Relaxed structures from a DFT study of Cl on S's site in free-standing monolayer MoS2 (2H) under 2% biaxial compression

They can include metastable forms and reference structures, such as a clean host or a free molecule. Learned potentials proposed many of the starting structures, and made any amorphous part.

A slab (ClMo36S71, charge +2, net moment 1 μB), relaxed in r2SCAN+rVV10:
108
Lattice="18.6531 0 0 -9.3265 16.154 0 0 0 19" pbc="T T F"
S 0 1.795 7.936
S 3.098 1.811 7.892
S 6.214 1.796 7.872
S 9.324 1.796 7.863
S 12.442 1.8 7.868
S 15.558 1.807 7.887
S -1.559 4.471 7.888
S 1.563 4.468 7.89
S 4.66 4.485 7.876
S 7.772 4.49 7.865
S 10.883 4.486 7.863
S 13.99 4.486 7.875
S -3.107 7.172 7.868
S -0.001 7.165 7.874
S 3.111 7.174 7.872
S 6.22 7.176 7.865
S 9.324 7.179 7.862
S 12.436 7.18 7.864
S -4.667 9.871 7.863
S -1.554 9.868 7.864
S 1.557 9.865 7.863
S 4.663 9.871 7.864
S 7.775 9.874 7.864
S 10.881 9.871 7.866
S -6.222 12.57 7.871
S -3.113 12.565 7.866
S -0.003 12.564 7.861
S 3.115 12.568 7.863
S 6.226 12.565 7.871
S 9.326 12.566 7.876
S -7.789 15.259 7.893
S -4.678 15.263 7.875
S -1.558 15.262 7.864
S 1.561 15.257 7.863
S 4.675 15.263 7.875
S 7.793 15.262 7.889
Mo 6.213 -0.001 9.448
Mo 9.33 0 9.441
Mo 12.437 0.006 9.446
Mo 7.773 2.696 9.444
Mo 10.88 2.692 9.443
Mo 6.218 5.383 9.448
Mo 9.33 5.384 9.442
Mo 12.431 5.388 9.446
Mo -4.661 8.076 9.443
Mo -1.557 8.074 9.446
Mo 1.553 8.072 9.447
Mo 4.669 8.077 9.444
Mo 7.772 8.079 9.442
Mo 10.879 8.074 9.442
Mo -6.219 10.771 9.445
Mo -3.112 10.766 9.441
Mo 0.004 10.767 9.44
Mo 3.109 10.772 9.441
Mo 6.218 10.765 9.444
Mo 9.328 10.766 9.448
Mo -4.665 13.463 9.449
Mo -1.556 13.465 9.44
Mo 1.555 13.459 9.439
Mo 4.67 13.461 9.446
Mo 3.101 0.008 9.465
Mo 15.557 0.005 9.461
Mo 1.57 2.701 9.485
Mo 4.67 2.696 9.462
Mo 13.989 2.693 9.458
Mo 17.08 2.703 9.481
Mo 0.003 5.373 9.462
Mo 3.113 5.387 9.461
Mo 15.539 5.386 9.459
Mo 7.773 13.461 9.461
Mo 10.88 13.454 9.462
Mo 9.328 16.135 9.485
S 3.131 1.798 11.048
S 6.23 1.792 11.029
S 9.326 1.794 11.021
S 12.426 1.796 11.027
S 15.524 1.794 11.045
S -1.565 4.506 11.044
S 1.567 4.504 11.047
S 4.673 4.494 11.038
S 7.778 4.49 11.023
S 10.879 4.486 11.023
S 13.977 4.493 11.033
S -3.112 7.187 11.029
S -0.002 7.181 11.029
S 3.115 7.191 11.028
S 6.223 7.18 11.024
S 9.324 7.179 11.021
S 12.434 7.184 11.022
S -4.665 9.871 11.022
S -1.553 9.874 11.019
S 1.556 9.871 11.021
S 4.661 9.872 11.022
S 7.772 9.87 11.024
S 10.884 9.866 11.023
S -6.211 12.557 11.031
S -3.106 12.561 11.02
S -0.001 12.564 11.017
S 3.109 12.566 11.02
S 6.214 12.554 11.028
S 9.325 12.551 11.037
S -7.761 15.237 11.047
S 7.764 15.24 11.048
S -4.663 15.255 11.033
S -1.551 15.258 11.021
S 1.556 15.253 11.019
S 4.661 15.256 11.026
Cl -0.003 1.796 11.139

A slab (ClMo36S71, charge +1), relaxed in r2SCAN+rVV10:
108
Lattice="18.6531 0 0 -9.3265 16.154 0 0 0 19" pbc="T T F"
S 0.001 1.795 7.932
S 3.1 1.809 7.891
S 6.214 1.798 7.874
S 9.326 1.796 7.867
S 12.44 1.798 7.871
S 15.555 1.809 7.888
S -1.562 4.472 7.888
S 1.562 4.471 7.89
S 4.663 4.487 7.878
S 7.772 4.488 7.868
S 10.881 4.488 7.867
S 13.99 4.487 7.875
S -3.11 7.175 7.871
S 0.001 7.167 7.876
S 3.111 7.174 7.873
S 6.22 7.178 7.868
S 9.327 7.179 7.866
S 12.434 7.179 7.867
S -4.665 9.871 7.867
S -1.555 9.868 7.867
S 1.556 9.868 7.867
S 4.666 9.871 7.867
S 7.775 9.871 7.868
S 10.88 9.871 7.869
S -6.222 12.566 7.874
S -3.113 12.566 7.869
S 0 12.564 7.866
S 3.114 12.566 7.867
S 6.224 12.566 7.873
S 9.328 12.564 7.878
S -7.788 15.259 7.892
S -4.674 15.263 7.879
S -1.558 15.259 7.868
S 1.558 15.259 7.867
S 4.676 15.262 7.876
S 7.792 15.258 7.89
Mo 6.216 0.003 9.45
Mo 9.327 0.001 9.443
Mo 12.439 0.002 9.447
Mo 7.774 2.694 9.446
Mo 10.88 2.694 9.445
Mo 6.221 5.386 9.449
Mo 9.327 5.385 9.445
Mo 12.433 5.386 9.448
Mo -1.555 8.073 9.447
Mo 1.556 8.074 9.448
Mo 4.666 8.077 9.446
Mo 7.774 8.076 9.445
Mo 10.88 8.076 9.445
Mo 13.987 8.077 9.445
Mo -3.11 10.768 9.444
Mo 0 10.767 9.442
Mo 3.111 10.768 9.443
Mo 6.22 10.767 9.446
Mo 9.327 10.766 9.45
Mo 12.434 10.767 9.447
Mo -1.555 13.462 9.443
Mo 1.557 13.462 9.442
Mo 4.668 13.462 9.447
Mo 3.1 0.006 9.463
Mo 15.556 0.005 9.459
Mo 1.571 2.702 9.48
Mo 4.668 2.695 9.462
Mo 13.986 2.695 9.458
Mo 17.082 2.702 9.479
Mo 0 5.373 9.46
Mo 3.114 5.387 9.46
Mo 15.539 5.387 9.458
Mo -4.667 13.462 9.451
Mo 7.773 13.456 9.461
Mo 10.881 13.456 9.462
Mo 9.328 16.136 9.481
S 3.129 1.797 11.044
S 6.229 1.795 11.03
S 9.328 1.795 11.022
S 12.426 1.794 11.026
S 15.523 1.796 11.041
S -1.566 4.505 11.041
S 1.565 4.505 11.043
S 4.675 4.494 11.035
S 7.777 4.488 11.025
S 10.878 4.488 11.023
S 13.979 4.493 11.032
S -3.114 7.188 11.027
S 0 7.18 11.027
S 3.114 7.189 11.028
S 6.221 7.182 11.025
S 9.327 7.179 11.023
S 12.433 7.181 11.024
S -4.663 9.871 11.023
S -1.554 9.872 11.021
S 1.555 9.873 11.02
S 4.664 9.872 11.022
S 7.772 9.867 11.025
S 10.882 9.867 11.025
S -6.212 12.555 11.03
S -3.107 12.563 11.022
S 0.001 12.564 11.018
S 3.109 12.564 11.02
S 6.213 12.556 11.028
S 9.327 12.551 11.036
S -7.762 15.238 11.044
S 7.764 15.239 11.043
S -4.662 15.256 11.03
S -1.553 15.256 11.022
S 1.555 15.256 11.02
S 4.664 15.256 11.027
Cl -0.001 1.796 11.134

A slab (ClMo36S71, net moment 1 μB), relaxed in r2SCAN+rVV10:
108
Lattice="18.6531 0 0 -9.3265 16.154 0 0 0 19" pbc="T T F"
S 3.13 1.787 7.778
S 6.228 1.791 7.797
S 9.333 1.793 7.808
S 12.444 1.795 7.823
S -1.564 4.459 7.848
S 1.558 4.507 7.779
S 4.669 4.49 7.794
S 7.779 4.488 7.801
S 10.888 4.487 7.815
S 13.995 4.483 7.832
S -3.108 7.169 7.827
S -0.007 7.17 7.817
S 3.111 7.19 7.797
S 6.223 7.185 7.801
S 9.331 7.182 7.811
S 12.438 7.178 7.82
S -4.665 9.871 7.821
S -1.557 9.868 7.817
S 1.553 9.873 7.809
S 4.666 9.878 7.808
S 7.776 9.877 7.815
S 10.881 9.875 7.82
S -6.227 12.57 7.827
S -3.113 12.563 7.816
S 0 12.564 7.812
S 3.113 12.568 7.814
S 6.223 12.57 7.824
S 9.326 12.57 7.832
S -7.801 15.262 7.849
S -4.673 15.254 7.817
S -1.553 15.254 7.809
S 1.561 15.257 7.814
S 4.676 15.263 7.83
S -0.01 1.789 7.88
S 15.561 1.805 7.853
S 7.79 15.266 7.854
Mo 1.602 2.717 9.32
Mo 3.102 0.007 9.395
Mo 6.219 0.002 9.383
Mo 9.327 -0.001 9.386
Mo 12.436 0 9.399
Mo 15.547 0.001 9.424
Mo 4.673 2.69 9.368
Mo 7.775 2.692 9.379
Mo 10.88 2.692 9.392
Mo 13.984 2.691 9.415
Mo 0.002 5.374 9.395
Mo 3.112 5.394 9.368
Mo 6.222 5.386 9.374
Mo 9.328 5.385 9.385
Mo 12.435 5.384 9.4
Mo 15.542 5.381 9.415
Mo -4.663 8.076 9.399
Mo -1.553 8.076 9.397
Mo 1.557 8.076 9.383
Mo 4.665 8.078 9.379
Mo 7.773 8.077 9.385
Mo 10.881 8.077 9.394
Mo -6.218 10.769 9.399
Mo -3.108 10.769 9.395
Mo 0 10.768 9.389
Mo 3.109 10.769 9.386
Mo 6.217 10.768 9.392
Mo 9.326 10.768 9.4
Mo -4.663 13.463 9.397
Mo -1.555 13.461 9.389
Mo 1.555 13.461 9.389
Mo 4.664 13.461 9.399
Mo 7.769 13.456 9.415
Mo 10.877 13.461 9.416
Mo 17.085 2.687 9.455
Mo 9.316 16.145 9.455
S 1.571 4.474 10.949
S 4.666 4.488 10.942
S 3.107 1.814 10.951
S 6.218 1.799 10.956
S 9.321 1.795 10.962
S 12.42 1.792 10.979
S 15.512 1.792 11.006
S -1.552 4.508 10.994
S 7.769 4.487 10.956
S 10.874 4.487 10.969
S 13.979 4.491 10.989
S -3.108 7.187 10.979
S 0.009 7.175 10.966
S 3.113 7.177 10.956
S 6.217 7.176 10.956
S 9.323 7.177 10.965
S 12.433 7.181 10.974
S -4.662 9.872 10.974
S -1.55 9.873 10.971
S 1.556 9.868 10.962
S 4.661 9.866 10.963
S 7.768 9.865 10.969
S 10.881 9.868 10.974
S -6.21 12.561 10.979
S -3.105 12.566 10.971
S 0 12.563 10.965
S 3.104 12.559 10.968
S 6.208 12.551 10.979
S 9.325 12.553 10.989
S -7.752 15.248 10.994
S 7.754 15.23 11.006
S -4.662 15.265 10.966
S -1.556 15.259 10.962
S 1.549 15.254 10.968
S 4.654 15.251 10.984
Cl -0.111 1.731 11.222

A slab (ClMo36S71, charge +1), relaxed in HSE06:
108
Lattice="18.5239 0 0 -9.262 16.0422 0 0 0 19" pbc="T T F"
S 0 1.783 7.944
S 3.076 1.797 7.903
S 6.17 1.786 7.884
S 9.262 1.784 7.877
S 12.354 1.786 7.883
S 15.449 1.797 7.903
S -1.55 4.439 7.902
S 1.551 4.439 7.903
S 4.63 4.456 7.889
S 7.718 4.457 7.878
S 10.806 4.457 7.878
S 13.894 4.456 7.888
S -3.088 7.125 7.883
S 0 7.117 7.888
S 3.089 7.124 7.884
S 6.176 7.129 7.878
S 9.262 7.13 7.876
S 12.348 7.129 7.878
S -4.633 9.803 7.877
S -1.544 9.799 7.878
S 1.545 9.799 7.877
S 4.633 9.803 7.877
S 7.72 9.803 7.878
S 10.804 9.804 7.878
S -6.18 12.479 7.884
S -3.092 12.479 7.878
S 0 12.477 7.875
S 3.092 12.479 7.877
S 6.18 12.479 7.883
S 9.262 12.479 7.888
S -7.736 15.154 7.904
S -4.643 15.158 7.889
S -1.547 15.154 7.878
S 1.547 15.154 7.877
S 4.643 15.158 7.888
S 7.737 15.154 7.903
Mo 9.262 0.001 9.445
Mo 7.72 2.676 9.448
Mo 10.805 2.676 9.447
Mo 9.262 5.348 9.446
Mo 4.634 8.021 9.448
Mo 7.719 8.021 9.446
Mo 10.805 8.021 9.446
Mo 13.891 8.021 9.448
Mo -3.088 10.694 9.445
Mo 0 10.693 9.444
Mo 3.089 10.694 9.445
Mo 6.176 10.693 9.448
Mo 12.348 10.693 9.448
Mo -1.545 13.369 9.444
Mo 1.545 13.369 9.444
Mo 3.078 0.006 9.466
Mo 6.173 0.003 9.451
Mo 12.352 0.003 9.45
Mo 15.447 0.005 9.465
Mo 1.559 2.683 9.486
Mo 4.635 2.676 9.464
Mo 13.889 2.676 9.463
Mo 16.965 2.683 9.486
Mo 0 5.337 9.466
Mo 3.092 5.35 9.463
Mo 6.178 5.349 9.451
Mo 12.347 5.349 9.45
Mo 15.432 5.35 9.463
Mo -1.545 8.018 9.45
Mo 1.545 8.018 9.451
Mo 9.262 10.692 9.451
Mo -4.634 13.369 9.451
Mo 4.635 13.369 9.45
Mo 7.719 13.364 9.463
Mo 10.806 13.364 9.464
Mo 9.262 16.025 9.486
S 3.11 1.783 11.04
S 6.186 1.782 11.023
S 9.262 1.782 11.016
S 12.338 1.782 11.022
S 15.414 1.783 11.039
S -1.556 4.476 11.039
S 1.555 4.476 11.039
S 4.643 4.463 11.029
S 7.723 4.458 11.018
S 10.802 4.458 11.017
S 13.881 4.463 11.029
S -3.093 7.14 11.022
S 0 7.133 11.023
S 3.093 7.14 11.023
S 6.178 7.133 11.018
S 9.262 7.13 11.015
S 12.346 7.132 11.017
S -4.631 9.804 11.016
S -1.543 9.805 11.014
S 1.544 9.805 11.014
S 4.631 9.804 11.016
S 7.718 9.799 11.018
S 10.806 9.799 11.018
S -6.169 12.468 11.023
S -3.086 12.476 11.015
S 0 12.477 11.012
S 3.086 12.477 11.014
S 6.169 12.468 11.022
S 9.262 12.463 11.029
S -7.707 15.131 11.04
S -4.628 15.15 11.024
S -1.542 15.15 11.015
S 1.543 15.15 11.014
S 4.629 15.15 11.023
S 7.708 15.131 11.039
Cl 0 1.783 11.125

A slab (ClMo36S71, net moment 1 μB), relaxed in HSE06:
108
Lattice="18.5239 0 0 -9.262 16.0422 0 0 0 19" pbc="T T F"
S 3.112 1.767 7.778
S 6.187 1.776 7.799
S 9.27 1.78 7.811
S 12.359 1.783 7.828
S 1.542 4.484 7.778
S 4.636 4.459 7.795
S 7.726 4.457 7.803
S 10.813 4.456 7.819
S 13.898 4.452 7.838
S -3.088 7.12 7.834
S -0.009 7.124 7.822
S 3.088 7.143 7.799
S 6.179 7.136 7.803
S 9.267 7.133 7.814
S 12.352 7.128 7.826
S -4.633 9.802 7.827
S -1.547 9.8 7.823
S 1.541 9.806 7.813
S 4.634 9.811 7.811
S 7.722 9.81 7.819
S 10.806 9.807 7.826
S -6.184 12.482 7.834
S -3.092 12.475 7.823
S 0 12.477 7.817
S 3.092 12.482 7.819
S 6.18 12.485 7.829
S 9.262 12.484 7.839
S -4.64 15.146 7.822
S -1.542 15.147 7.813
S 1.551 15.152 7.819
S 4.644 15.158 7.836
S -0.011 1.776 7.884
S 15.456 1.794 7.864
S -1.554 4.427 7.859
S -7.749 15.157 7.859
S 7.739 15.162 7.864
Mo 1.594 2.701 9.307
Mo 3.082 0.001 9.394
Mo 6.176 0.001 9.378
Mo 9.263 -0.001 9.382
Mo 12.35 0 9.396
Mo 15.438 0.001 9.424
Mo 4.642 2.67 9.36
Mo 7.721 2.673 9.373
Mo 10.805 2.673 9.387
Mo 13.886 2.674 9.413
Mo -0.002 5.342 9.394
Mo 6.178 5.349 9.366
Mo 9.262 5.347 9.38
Mo 12.348 5.347 9.397
Mo 15.433 5.345 9.415
Mo 3.09 5.358 9.36
Mo -4.632 8.021 9.397
Mo -1.543 8.021 9.395
Mo 1.546 8.021 9.378
Mo 4.632 8.023 9.373
Mo 7.719 8.021 9.38
Mo 10.805 8.021 9.39
Mo -6.175 10.694 9.397
Mo -3.087 10.695 9.393
Mo 0 10.695 9.386
Mo 3.087 10.695 9.382
Mo 6.174 10.694 9.388
Mo 9.261 10.694 9.397
Mo -4.63 13.369 9.395
Mo -1.544 13.368 9.386
Mo 1.544 13.368 9.386
Mo 4.631 13.369 9.396
Mo 7.715 13.363 9.413
Mo 10.802 13.366 9.415
Mo 16.97 2.67 9.458
Mo 9.254 16.035 9.458
S 3.085 1.803 10.934
S 6.174 1.787 10.941
S 9.255 1.783 10.949
S 1.56 4.443 10.933
S 4.632 4.457 10.925
S 7.713 4.456 10.941
S 3.092 7.126 10.941
S 6.172 7.125 10.941
S 4.628 9.797 10.949
S -1.545 15.154 10.95
S 12.332 1.78 10.967
S 15.401 1.78 10.996
S -1.541 4.481 10.986
S 10.796 4.456 10.956
S 13.881 4.461 10.979
S -3.088 7.139 10.97
S 0.009 7.13 10.956
S 9.257 7.127 10.951
S 12.345 7.131 10.963
S -4.63 9.804 10.964
S -1.54 9.806 10.96
S 1.546 9.801 10.95
S 7.714 9.796 10.957
S 10.805 9.799 10.963
S -6.167 12.472 10.97
S -3.083 12.479 10.96
S 0 12.477 10.954
S 3.083 12.473 10.956
S 6.164 12.464 10.967
S 9.26 12.464 10.979
S -7.694 15.141 10.986
S 1.537 15.149 10.956
S 4.62 15.144 10.974
S 7.699 15.121 10.996
S -4.626 15.158 10.956
Cl -0.125 1.71 11.222

A slab (ClMo36S71, charge -1), relaxed in r2SCAN+rVV10:
108
Lattice="18.6531 0 0 -9.3265 16.154 0 0 0 19" pbc="T T F"
S 3.131 1.788 7.626
S 1.558 4.508 7.629
S -0.033 1.777 7.703
S 6.232 1.79 7.669
S 9.338 1.794 7.695
S 12.45 1.793 7.717
S -1.561 4.427 7.748
S 4.674 4.493 7.662
S 7.785 4.489 7.685
S 10.894 4.487 7.711
S 13.999 4.48 7.731
S -3.105 7.155 7.725
S -0.011 7.171 7.692
S 3.112 7.194 7.67
S 6.226 7.189 7.686
S 9.335 7.185 7.705
S 12.441 7.177 7.719
S -4.667 9.87 7.716
S -1.56 9.868 7.704
S 1.553 9.876 7.691
S 4.668 9.881 7.696
S 7.778 9.882 7.711
S 10.882 9.878 7.719
S -6.237 12.579 7.724
S -3.114 12.56 7.703
S 0.001 12.564 7.698
S 3.116 12.572 7.706
S 6.223 12.577 7.717
S 9.325 12.576 7.731
S -7.828 15.281 7.747
S -4.675 15.25 7.69
S -1.55 15.252 7.69
S 1.565 15.258 7.705
S 4.684 15.268 7.73
S 15.592 1.811 7.784
S 7.812 15.29 7.785
Mo 1.563 2.693 9.131
Mo 4.668 2.691 9.228
Mo 3.111 5.388 9.229
Mo 3.105 0.023 9.257
Mo 6.216 0.002 9.256
Mo 9.326 -0.001 9.272
Mo 7.772 2.691 9.26
Mo 10.881 2.688 9.285
Mo 13.977 2.696 9.313
Mo 0.017 5.368 9.26
Mo 6.221 5.386 9.251
Mo 9.328 5.384 9.276
Mo 12.439 5.383 9.298
Mo 15.543 5.367 9.315
Mo -4.659 8.074 9.295
Mo -1.548 8.074 9.283
Mo 1.556 8.073 9.258
Mo 4.662 8.076 9.261
Mo 7.773 8.078 9.276
Mo 10.884 8.078 9.291
Mo -6.218 10.775 9.294
Mo -3.108 10.77 9.285
Mo 0 10.768 9.273
Mo 3.108 10.768 9.273
Mo 6.214 10.771 9.285
Mo 9.328 10.773 9.298
Mo 7.769 13.448 9.313
Mo -4.662 13.468 9.281
Mo -1.555 13.461 9.273
Mo 1.553 13.46 9.278
Mo 4.663 13.463 9.296
Mo 10.866 13.47 9.314
Mo 3.11 16.152 9.295
Mo 6.215 16.152 9.336
Mo 0.003 0.086 9.381
Mo -1.483 2.652 9.382
S 3.062 1.827 10.8
S 6.201 1.8 10.828
S 9.313 1.793 10.848
S 1.561 4.427 10.799
S 4.656 4.482 10.807
S 7.762 4.485 10.839
S 0.017 7.162 10.84
S 3.105 7.161 10.829
S 6.211 7.171 10.839
S 1.555 9.861 10.843
S 4.656 9.861 10.849
S -4.669 15.28 10.838
S -1.563 15.262 10.842
S 12.417 1.789 10.878
S 15.517 1.797 10.902
S -1.52 4.504 10.89
S 10.872 4.485 10.862
S 13.984 4.487 10.89
S -3.097 7.18 10.87
S 9.321 7.176 10.857
S 12.436 7.181 10.871
S -4.658 9.875 10.866
S -1.547 9.871 10.858
S 7.766 9.865 10.862
S 10.883 9.872 10.871
S -6.211 12.575 10.869
S -3.105 12.57 10.857
S -0.003 12.562 10.851
S 3.1 12.556 10.857
S 6.204 12.551 10.879
S 9.324 12.559 10.889
S 4.648 15.247 10.888
S 7.763 15.233 10.901
S -7.739 15.28 10.889
S 1.543 15.253 10.857
Cl -0.25 1.655 11.374

A slab (ClMo36S71, charge -1, net moment 2 μB), relaxed in r2SCAN+rVV10:
108
Lattice="18.6531 0 0 -9.3265 16.154 0 0 0 19" pbc="T T F"
S 6.205 1.797 7.746
S 9.321 1.794 7.732
S 12.432 1.793 7.719
S 15.538 1.802 7.701
S -1.552 4.5 7.71
S 7.765 4.484 7.737
S 10.877 4.486 7.724
S 13.991 4.489 7.718
S -3.106 7.187 7.718
S 0.007 7.169 7.739
S 3.104 7.167 7.746
S 6.212 7.173 7.737
S 9.323 7.177 7.726
S 12.436 7.18 7.719
S -4.659 9.873 7.721
S -1.55 9.871 7.727
S 1.555 9.867 7.733
S 4.66 9.867 7.731
S 7.769 9.868 7.723
S 10.882 9.871 7.719
S -6.209 12.562 7.717
S -3.106 12.567 7.727
S 0 12.564 7.729
S 3.107 12.561 7.726
S 6.215 12.561 7.719
S 9.329 12.563 7.718
S 7.775 15.247 7.701
S -7.759 15.251 7.709
S -4.668 15.267 7.739
S -1.557 15.259 7.733
S 1.552 15.255 7.726
S 4.668 15.259 7.721
S 0.018 1.804 7.772
S 3.082 1.813 7.778
S 1.557 4.454 7.778
S 4.654 4.482 7.754
Mo 3.102 -0.001 9.323
Mo 12.436 -0.001 9.298
Mo 15.557 0.007 9.291
Mo 4.663 2.694 9.337
Mo 7.772 2.69 9.314
Mo 10.882 2.691 9.301
Mo 13.989 2.691 9.291
Mo 17.077 2.711 9.258
Mo -3.109 5.395 9.291
Mo -0.004 5.378 9.324
Mo 3.111 5.383 9.337
Mo 6.217 5.383 9.32
Mo 9.327 5.383 9.305
Mo 12.435 5.385 9.295
Mo -4.662 8.079 9.296
Mo -1.554 8.078 9.304
Mo 1.552 8.079 9.317
Mo 4.662 8.077 9.314
Mo 7.772 8.077 9.305
Mo 10.882 8.077 9.298
Mo -6.215 10.769 9.296
Mo -3.107 10.77 9.301
Mo 0.001 10.77 9.306
Mo 3.108 10.77 9.307
Mo 6.218 10.77 9.301
Mo 9.327 10.767 9.295
Mo -7.763 13.456 9.29
Mo -4.662 13.46 9.304
Mo -1.553 13.461 9.306
Mo 1.555 13.462 9.304
Mo 4.663 13.462 9.298
Mo 7.771 13.46 9.291
Mo 9.332 16.125 9.257
Mo -3.108 16.15 9.317
Mo 0.001 16.152 9.307
Mo 1.547 2.688 9.396
S 3.134 1.78 10.923
S 6.228 1.788 10.898
S 9.334 1.793 10.884
S 12.443 1.793 10.875
S 15.557 1.797 10.87
S -1.57 4.476 10.878
S 1.555 4.516 10.923
S 4.671 4.491 10.911
S 7.779 4.487 10.889
S 10.887 4.487 10.878
S 13.992 4.487 10.866
S -3.111 7.18 10.877
S -0.007 7.181 10.89
S 3.109 7.191 10.898
S 6.221 7.185 10.889
S 9.331 7.181 10.878
S 12.437 7.179 10.873
S -4.663 9.871 10.874
S -1.556 9.872 10.88
S 1.553 9.878 10.888
S 4.666 9.878 10.883
S 7.776 9.876 10.877
S 10.882 9.873 10.873
S -6.218 12.561 10.877
S -3.109 12.562 10.88
S 0.002 12.565 10.882
S 3.112 12.569 10.881
S 6.221 12.571 10.874
S 9.328 12.566 10.865
S -7.789 15.248 10.878
S -4.665 15.248 10.89
S -1.549 15.252 10.888
S 1.56 15.256 10.881
S 4.676 15.263 10.867
S 7.782 15.265 10.869
Cl 0.129 1.869 11.299

A slab (ClMo36S71, charge -1), relaxed in r2SCAN+rVV10:
108
Lattice="18.6531 0 0 -9.3265 16.154 0 0 0 19" pbc="T T F"
S 15.525 1.789 7.629
S -1.559 4.508 7.627
S 0.03 1.777 7.697
S 6.203 1.794 7.713
S 9.316 1.795 7.693
S 12.423 1.791 7.669
S 1.56 4.427 7.744
S 4.654 4.481 7.727
S 7.76 4.488 7.708
S 10.869 4.49 7.684
S 13.979 4.494 7.662
S -3.112 7.194 7.668
S 0.01 7.172 7.688
S 3.105 7.156 7.721
S 6.212 7.178 7.715
S 9.318 7.185 7.703
S 12.427 7.19 7.684
S -4.668 9.882 7.693
S -1.553 9.877 7.688
S 1.56 9.869 7.7
S 4.667 9.871 7.713
S 7.771 9.879 7.716
S 10.875 9.883 7.708
S -6.224 12.579 7.714
S -3.116 12.573 7.702
S 0 12.566 7.695
S 3.115 12.562 7.701
S 6.237 12.581 7.722
S 9.327 12.577 7.728
S -4.685 15.27 7.726
S -1.565 15.26 7.702
S 1.552 15.254 7.689
S 4.676 15.253 7.69
S 7.827 15.282 7.747
S 3.058 1.813 7.783
S -7.812 15.292 7.782
Mo -1.558 2.697 9.133
Mo 13.986 2.693 9.229
Mo -3.11 5.389 9.229
Mo 3.11 0 9.332
Mo 6.216 0 9.292
Mo 9.327 0 9.27
Mo 12.438 0.004 9.257
Mo 15.549 0.024 9.259
Mo 4.676 2.697 9.309
Mo 7.772 2.689 9.282
Mo 10.882 2.692 9.259
Mo -0.018 5.37 9.256
Mo 3.11 5.368 9.311
Mo 6.214 5.384 9.294
Mo 9.325 5.385 9.274
Mo 12.432 5.387 9.25
Mo -4.662 8.078 9.259
Mo -1.556 8.075 9.255
Mo 1.548 8.075 9.279
Mo 4.658 8.075 9.29
Mo 7.769 8.079 9.287
Mo 10.88 8.079 9.274
Mo -6.215 10.773 9.282
Mo -3.108 10.77 9.269
Mo 0 10.769 9.27
Mo 3.108 10.771 9.281
Mo 6.218 10.776 9.291
Mo 9.325 10.774 9.295
Mo 10.883 13.45 9.31
Mo -4.663 13.465 9.292
Mo -1.553 13.462 9.275
Mo 1.555 13.463 9.27
Mo 4.663 13.469 9.28
Mo 7.787 13.47 9.313
Mo -0.003 0.087 9.379
Mo 1.476 2.653 9.378
S 9.339 1.794 10.846
S 12.452 1.801 10.829
S 15.592 1.829 10.8
S -1.558 4.431 10.801
S 10.891 4.486 10.838
S 13.997 4.484 10.808
S -3.105 7.163 10.827
S -0.017 7.163 10.836
S 12.442 7.173 10.837
S -4.656 9.863 10.846
S -1.555 9.863 10.84
S 0.002 12.563 10.848
S 1.563 15.262 10.841
S 4.669 15.28 10.838
S 3.133 1.799 10.897
S 6.235 1.79 10.875
S 1.519 4.505 10.887
S 4.669 4.489 10.886
S 7.78 4.486 10.859
S 3.096 7.181 10.866
S 6.216 7.182 10.867
S 9.332 7.177 10.854
S 1.547 9.872 10.854
S 4.658 9.875 10.863
S 7.77 9.872 10.868
S 10.887 9.866 10.859
S -6.204 12.553 10.875
S -3.101 12.558 10.854
S 3.105 12.571 10.855
S 6.211 12.575 10.867
S 9.329 12.56 10.887
S -7.762 15.234 10.899
S -4.648 15.249 10.885
S -1.544 15.254 10.854
S 7.74 15.28 10.888
Cl 0.243 1.653 11.373
